Relaxed crystal structures

HfSb2 (P4/nmm), relaxed in vdW-DF-cx:
{"group": "P4/nmm", "origin": 2, "cell": {"a": 4.097, "c": 8.463}, "sites": [["Hf", "2c", 0.25, 0.25, 0.265], ["Sb", "2a", 0.75, 0.25, 0], ["Sb", "2c", 0.25, 0.25, 0.619]]}

HfGeTe (P4/nmm), relaxed in vdW-DF-cx:
{"group": "P4/nmm", "origin": 2, "cell": {"a": 3.858, "c": 8.417}, "sites": [["Hf", "2c", 0.25, 0.25, 0.247], ["Ge", "2a", 0.75, 0.25, 0], ["Te", "2c", 0.25, 0.25, 0.6202]]}

HfMoSi (Pnma), relaxed in vdW-DF-cx:
{"group": "Pnma", "cell": {"a": 6.908, "b": 3.469, "c": 8.149}, "sites": [["Hf", "4c", 0.0445, 0.25, 0.1671], ["Mo", "4c", 0.1332, 0.25, 0.5628], ["Si", "4c", 0.2557, 0.25, 0.8627]]}

Hf4IrTl (P4/mmm), relaxed in vdW-DF-cx:
{"group": "P4/mmm", "cell": {"a": 3.259, "c": 11.377}, "sites": [["Hf", "2g", 0, 0, 0.3178], ["Hf", "2h", 0.5, 0.5, 0.1424], ["Ir", "1a", 0, 0, 0], ["Tl", "1d", 0.5, 0.5, 0.5]]}

HfAs2 (Pnma), relaxed in vdW-DF-cx:
{"group": "Pnma", "cell": {"a": 6.758, "b": 3.665, "c": 8.92}, "sites": [["Hf", "4c", 0.2293, 0.25, 0.1627], ["As", "4c", 0.0791, 0.25, 0.8537], ["As", "4c", 0.1205, 0.25, 0.4574]]}

Hf2Te (C2/m), relaxed in vdW-DF-cx:
{"group": "C2/m", "cell": {"a": 15.05, "b": 3.741, "c": 9.927, "beta": 89.23}, "sites": [["Hf", "4i", 0.0777, 0, 0.4073], ["Hf", "4i", 0.2125, 0, 0.1245], ["Hf", "4i", 0.2679, 0, 0.6128], ["Hf", "4i", 0.4008, 0, 0.3631], ["Te", "4i", 0.1412, 0, 0.8568], ["Te", "4i", 0.4306, 0, 0.819]]}

Hf2CuGa3 (Cm), relaxed in vdW-DF-cx:
{"group": "Cm", "cell": {"a": 9.807, "b": 4.07, "c": 6.422, "beta": 130.7}, "sites": [["Hf", "2a", 0, 0, 0], ["Hf", "2a", 0.0951, 0, 0.6], ["Cu", "2a", 0.3805, 0, 0.1927], ["Ga", "2a", 0.3872, 0, 0.5974], ["Ga", "2a", 0.6936, 0, 0.4136], ["Ga", "2a", 0.7188, 0, 0.013]]}

HfWSi (Pnma), relaxed in vdW-DF-cx:
{"group": "Pnma", "cell": {"a": 6.893, "b": 3.484, "c": 8.142}, "sites": [["Hf", "4c", 0.0423, 0.25, 0.1663], ["W", "4c", 0.1329, 0.25, 0.561], ["Si", "4c", 0.2556, 0.25, 0.8598]]}

HfMoGe (Pnma), relaxed in vdW-DF-cx:
{"group": "Pnma", "cell": {"a": 6.945, "b": 3.506, "c": 8.277}, "sites": [["Hf", "4c", 0.0491, 0.25, 0.1667], ["Mo", "4c", 0.131, 0.25, 0.5623], ["Ge", "4c", 0.2511, 0.25, 0.8615]]}

Hf2CuAl3 (R-3m), relaxed in vdW-DF-cx:
{"group": "R-3m", "cell": {"a": 5.239, "c": 12.359}, "sites": [["Hf", "6c", 0, 0, 0.3753], ["Cu", "3a", 0, 0, 0], ["Al", "9d", 0.5, 0, 0.5]]}

Hf2AuAl3 (R-3m), relaxed in vdW-DF-cx:
{"group": "R-3m", "cell": {"a": 5.289, "c": 12.709}, "sites": [["Hf", "6c", 0, 0, 0.3769], ["Au", "3a", 0, 0, 0], ["Al", "9d", 0.5, 0, 0.5]]}
